Relaxed point defects in HgCd4Te5 (R3m)

Each is one defect in a periodic cell, named by the atoms that it adds and removes. Nearby atoms may have rearranged, and its site needn't be the most stable one. Unless it was free, the lattice is the bulk crystal's, which may come from another functional.

One interstitial Hg atom (Cd32Hg9Te40), relaxed in r2SCAN+rVV10 with the lattice free:
81
Lattice="4.6232 8.0076 0 4.6232 -8.0076 0 0 21.3536 -37.764" pbc="T T T"
Te 4.621 13.407 -35.059
Te 2.357 17.327 -35.059
Te 6.885 17.327 -35.059
Te 4.621 21.359 -35.038
Cd 4.621 16.021 -34.034
Cd 2.354 20.05 -34.032
Cd 6.888 20.05 -34.032
Cd 4.621 23.977 -34.032
Hg 4.621 10.682 -33.029
Te 4.621 16.021 -31.178
Te 2.371 20.06 -31.088
Te 6.871 20.06 -31.088
Te 4.621 23.957 -31.088
Cd 4.621 10.682 -30.103
Cd 2.334 14.7 -30.144
Cd 6.908 14.7 -30.144
Cd 4.621 18.662 -30.144
Te 4.621 10.682 -27.299
Te 2.32 14.692 -27.322
Te 6.922 14.692 -27.322
Te 4.621 18.678 -27.322
Cd 4.621 13.359 -26.376
Cd 2.316 17.352 -26.376
Cd 6.926 17.352 -26.376
Cd 4.621 21.359 -26.426
Te 4.621 5.344 -23.592
Te 2.311 9.348 -23.555
Te 6.931 9.348 -23.555
Te 4.621 13.35 -23.555
Cd 4.621 8.003 -22.639
Cd 2.301 12.022 -22.639
Cd 6.941 12.022 -22.639
Cd 4.621 16.021 -22.635
Te 4.621 8.01 -19.818
Te 2.306 12.018 -19.818
Te 6.935 12.018 -19.818
Te 4.621 16.021 -19.814
Hg 4.621 2.674 -18.879
Hg 2.309 6.679 -18.879
Hg 6.933 6.679 -18.879
Hg 4.621 10.682 -18.892
Te 4.621 2.675 -16.051
Te 2.309 6.678 -16.051
Te 6.932 6.678 -16.051
Te 4.621 10.682 -16.059
Cd 4.621 5.344 -15.131
Cd 2.311 9.348 -15.133
Cd 6.931 9.348 -15.133
Cd 4.621 13.349 -15.133
Te 4.621 5.344 -12.304
Te 2.308 9.347 -12.306
Te 6.934 9.347 -12.306
Te 4.621 13.353 -12.306
Cd 4.621 0.005 -11.37
Cd 2.308 4.008 -11.379
Cd 6.934 4.008 -11.379
Cd 4.621 8.014 -11.379
Te 2.307 4.008 -8.555
Te 6.935 4.008 -8.555
Te 4.621 8.015 -8.555
Te 4.621 0.005 -8.546
Cd 4.621 2.679 -7.626
Cd 2.313 6.676 -7.626
Cd 6.928 6.676 -7.626
Cd 4.621 10.682 -7.619
Te 4.621 2.688 -4.802
Te 2.321 6.672 -4.802
Te 6.921 6.672 -4.802
Te 4.621 10.682 -4.795
Cd 4.621 -2.654 -3.893
Cd 2.318 1.335 -3.893
Cd 6.924 1.335 -3.893
Cd 4.621 5.344 -3.821
Te 4.621 -2.657 -1.07
Te 2.316 1.336 -1.07
Te 6.926 1.336 -1.07
Te 4.621 5.344 -1.005
Hg 4.621 0.005 -0.138
Hg 2.285 3.995 -0.116
Hg 6.957 3.995 -0.116
Hg 4.621 8.042 -0.116
